Relaxed surfaces of Hf2Ga3Zn (Cmmm)

Miller indices refer to the conventional cell with roughly a = 12.7 Å, b = 4.0 Å, c = 4.1 Å. A slab's termination, or an adsorbate's site, needn't be the most stable one. Unless it was free, the lattice is the bulk crystal's, which may come from another functional.

A (311) slab (12 Ga, 8 Hf and 4 Zn atoms), relaxed in RPBE:
24
Lattice="5.7852 0 0 -1.4808 7.7686 0 0 0 22.3721" pbc="T T F"
Ga 0.043 1.873 7.293
Zn 4.507 4.32 7.402
Ga 1.426 4.52 7.363
Ga 2.775 7.244 7.516
Hf -0.084 7.005 7.651
Hf 2.898 1.985 7.817
Hf 2.931 5.391 9.819
Zn 1.316 2.998 9.884
Ga 2.931 0.201 10.003
Ga 4.315 2.91 10.032
Hf 0.032 0.448 10.052
Ga 0.044 5.579 10.07
Ga 1.562 1.319 12.34
Hf 0.06 3.781 12.321
Ga 4.352 6.419 12.302
Ga 2.946 4.028 12.369
Zn 4.561 1.231 12.488
Hf 1.466 6.607 12.553
Hf 2.979 2.244 14.555
Hf 4.48 4.993 14.721
Ga 1.622 4.754 14.856
Ga 2.971 7.477 15.01
Zn -0.11 7.677 14.97
Ga 0.049 2.356 15.079

A (311) slab with H added as an adsorbate (24 Ga, 1 H, 16 Hf and 8 Zn atoms), relaxed in RPBE with the first 24 atoms held:
49
Lattice="4.3044 7.7686 0 -7.2661 7.7686 0 0 0 22.3721" pbc="T T F"
Ga 0.043 1.873 6.043
Ga -1.438 9.642 6.043
Ga 1.426 4.52 6.113
Ga -0.055 12.289 6.113
Zn -1.279 4.32 6.152
Zn -2.759 12.089 6.152
Ga -3.011 7.244 6.266
Ga 2.775 7.244 6.266
Hf -5.869 7.005 6.401
Hf -0.084 7.005 6.401
Hf -4.368 9.754 6.567
Hf 1.417 9.754 6.567
Zn 1.316 2.998 8.634
Hf -2.854 5.391 8.569
Hf 2.931 5.391 8.569
Zn -0.165 10.767 8.634
Hf 0.032 0.448 8.802
Ga -1.47 2.91 8.782
Ga 0.044 5.579 8.82
Ga -4.335 7.97 8.753
Ga 1.45 7.97 8.753
Hf -1.449 8.217 8.802
Ga -2.951 10.678 8.782
Ga -1.437 13.347 8.82
Hf 0.033 3.761 11.084
Ga -2.857 4.029 11.143
Ga -1.429 6.41 11.052
Ga -5.704 9.074 11.077
Ga 0.11 9.118 11.08
Hf -1.442 11.553 11.069
Ga -4.34 11.791 11.122
Ga -2.918 14.2 11.063
Hf -4.301 6.612 11.25
Zn -2.668 8.977 11.247
Zn 3.026 9.003 11.21
Hf 1.454 6.591 11.326
Hf -4.249 9.975 13.283
Hf 1.539 10.048 13.371
Hf -1.348 5.013 13.507
Hf -2.842 12.759 13.477
Ga 0.17 2.199 13.623
Ga 1.569 4.701 13.628
Ga -4.268 4.825 13.581
Zn -5.781 7.538 13.74
Zn -0.108 7.684 13.673
Ga -2.829 7.475 13.792
Ga 3.017 7.506 13.795
Ga -1.406 10.143 13.807
H -1.859 3.473 14.661

A (311) slab with H added as an adsorbate (24 Ga, 1 H, 16 Hf and 8 Zn atoms), relaxed in RPBE with the first 24 atoms held:
49
Lattice="4.3044 7.7686 0 -7.2661 7.7686 0 0 0 22.3721" pbc="T T F"
Ga 0.043 1.873 6.043
Ga -1.438 9.642 6.043
Ga 1.426 4.52 6.113
Ga -0.055 12.289 6.113
Zn -1.279 4.32 6.152
Zn -2.759 12.089 6.152
Ga -3.011 7.244 6.266
Ga 2.775 7.244 6.266
Hf -5.869 7.005 6.401
Hf -0.084 7.005 6.401
Hf -4.368 9.754 6.567
Hf 1.417 9.754 6.567
Zn 1.316 2.998 8.634
Hf -2.854 5.391 8.569
Hf 2.931 5.391 8.569
Zn -0.165 10.767 8.634
Hf 0.032 0.448 8.802
Ga -1.47 2.91 8.782
Ga 0.044 5.579 8.82
Ga -4.335 7.97 8.753
Ga 1.45 7.97 8.753
Hf -1.449 8.217 8.802
Ga -2.951 10.678 8.782
Ga -1.437 13.347 8.82
Hf 0.068 3.787 11.105
Ga -2.832 4.033 11.129
Ga -1.436 6.43 11.062
Ga -5.734 9.076 11.09
Ga 0.085 9.096 11.077
Hf -1.414 11.559 11.064
Ga -4.309 11.777 11.082
Ga -2.927 14.194 11.059
Zn -2.718 9.019 11.229
Zn 3.059 9.008 11.231
Hf -4.322 6.617 11.288
Hf 1.459 6.598 11.299
Hf -4.327 10.017 13.287
Hf 1.48 10.024 13.309
Hf -1.32 5.037 13.519
Hf -2.846 12.749 13.455
Ga -4.195 4.763 13.602
Ga 1.563 4.725 13.693
Ga -2.857 7.499 13.745
Ga 2.945 7.476 13.734
Zn -5.899 7.63 13.698
Zn -0.171 7.743 13.689
Ga 0.018 2.289 13.795
Ga -1.465 10.159 13.828
H 0.225 5.154 14.795
